Relaxed crystal structures

RbLaO2 (R-3m), relaxed in HSE06:
{"group": "R-3m", "cell": {"a": 3.732, "c": 19.651}, "sites": [["Rb", "3a", 0, 0, 0], ["La", "3b", 0, 0, 0.5], ["O", "6c", 0, 0, 0.227]]}

LaCuO2 (R-3m), relaxed in HSE06:
{"group": "R-3m", "cell": {"a": 3.834, "c": 17.034}, "sites": [["Cu", "3a", 0, 0, 0], ["La", "3b", 0, 0, 0.5], ["O", "6c", 0, 0, 0.1061]]}

Zn2Mo3O8 (P63mc), relaxed in HSE06:
{"group": "P6_3mc", "cell": {"a": 5.741, "c": 9.973}, "sites": [["Zn", "2b", "1/3", "2/3", 0.95], ["Zn", "2b", "1/3", "2/3", 0.5159], ["Mo", "6c", 0.1449, 0.8551, 0.251], ["O", "2a", 0, 0, 0.391], ["O", "2b", "1/3", "2/3", 0.1463], ["O", "6c", 0.488, 0.512, 0.3648], ["O", "6c", 0.166, 0.834, 0.636]]}

La3IrO6 (P21/c), relaxed in HSE06:
{"group": "P2_1/n", "cell": {"a": 5.807, "b": 6.053, "c": 8.339, "beta": 93.15}, "sites": [["Ir", "2b", 0.5, 0, 0], ["La", "2c", 0, 0.5, 0], ["La", "4e", 0.9738, 0.059, 0.2525], ["O", "4e", 0.6765, 0.2885, 0.0676], ["O", "4e", 0.2142, 0.1909, 0.935], ["O", "4e", 0.3673, 0.9426, 0.226]]}

La3IrO6 (Ia-3), relaxed in HSE06:
{"group": "Ia-3", "cell": {"a": 10.875}, "sites": [["Ir", "8b", 0.25, 0.25, 0.25], ["La", "24d", 0.9674, 0, 0.25], ["O", "48e", 0.3789, 0.1616, 0.3723]]}

La3IrO6 (R-3), relaxed in HSE06:
{"group": "R-3", "cell": {"a": 10.166, "c": 10.316}, "sites": [["Ir", "3a", 0, 0, 0], ["Ir", "3b", 0, 0, 0.5], ["La", "18f", 0.0477, 0.2675, 0.1805], ["O", "18f", 0.0395, 0.2006, 0.4007], ["O", "18f", 0.1952, 0.1642, 0.0943]]}

La7IrO12 (R-3), relaxed in HSE06:
{"group": "R-3", "cell": {"a": 10.578, "c": 10.248}, "sites": [["Ir", "3a", 0, 0, 0], ["La", "3b", 0, 0, 0.5], ["La", "18f", 0.0468, 0.2629, 0.1736], ["O", "18f", 0.0395, 0.2236, 0.4007], ["O", "18f", 0.1885, 0.1579, 0.0979]]}

La31IrO48 (R-3), relaxed in HSE06:
{"group": "R-3", "cell": {"a": 15.945, "c": 19.594}, "sites": [["Ir", "3a", 0, 0, 0], ["La", "3b", 0, 0, 0.5], ["La", "9d", 0.5, 0, 0.5], ["La", "9e", 0.5, 0, 0], ["La", "18f", 0.1, 0.1718, 0.1752], ["La", "18f", 0.1036, 0.178, 0.6753], ["La", "18f", 0.7783, 0.0122, 0.0092], ["La", "18f", 0.7683, 0.0106, 0.5092], ["O", "18f", 0.0721, 0.9345, 0.054], ["O", "18f", 0.0842, 0.926, 0.5547], ["O", "18f", 0.8294, 0.4019, 0.0301], ["O", "18f", 0.8324, 0.4029, 0.532], ["O", "18f", 0.1485, 0.3359, 0.2094], ["O", "18f", 0.1513, 0.3422, 0.7093], ["O", "18f", 0.6044, 0.6679, 0.0383], ["O", "18f", 0.5986, 0.667, 0.5397]]}

La3IrO6 (R-3c), relaxed in HSE06:
{"group": "R-3c", "cell": {"a": 9.382, "c": 11.742}, "sites": [["Ir", "6b", 0, 0, 0], ["La", "18e", 0.3542, 0, 0.25], ["O", "36f", 0.1969, 0.0315, 0.0986]]}

La13Ir3O24 (R-3), relaxed in HSE06:
{"group": "R-3", "cell": {"a": 10.355, "c": 20.606}, "sites": [["Ir", "3a", 0, 0, 0], ["La", "3b", 0, 0, 0.5], ["Ir", "6c", 0, 0, 0.2568], ["La", "18f", 0.0461, 0.2535, 0.1604], ["La", "18f", 0.0467, 0.2761, 0.6612], ["O", "18f", 0.038, 0.1959, 0.0497], ["O", "18f", 0.0402, 0.2301, 0.5486], ["O", "18f", 0.1948, 0.1632, 0.2089], ["O", "18f", 0.1874, 0.1588, 0.6935]]}

LaAuO2 (R-3m), relaxed in HSE06:
{"group": "R-3m", "cell": {"a": 3.87, "c": 17.885}, "sites": [["Au", "3a", 0, 0, 0], ["La", "3b", 0, 0, 0.5], ["O", "6c", 0, 0, 0.1119]]}

La4Ir2O9 (P321), relaxed in HSE06:
{"group": "P321", "cell": {"a": 9.444, "c": 8.284}, "sites": [["La", "6g", 0.0021, 0.6907, 0.2432], ["La", "3f", 0.3394, 0, 0.5], ["La", "3e", 0.3614, 0, 0], ["Ir", "2d", "1/3", "2/3", 0.1039], ["Ir", "2d", "1/3", "2/3", 0.4366], ["Ir", "2c", 0, 0, 0.3335], ["O", "6g", 0.8312, 0.5351, 0.024], ["O", "6g", 0.1926, 0.0054, 0.2093], ["O", "6g", 0.1462, 0.5237, 0.2669], ["O", "6g", 0.7037, 0.1818, 0.4268], ["O", "3f", 0.843, 0, 0.5]]}
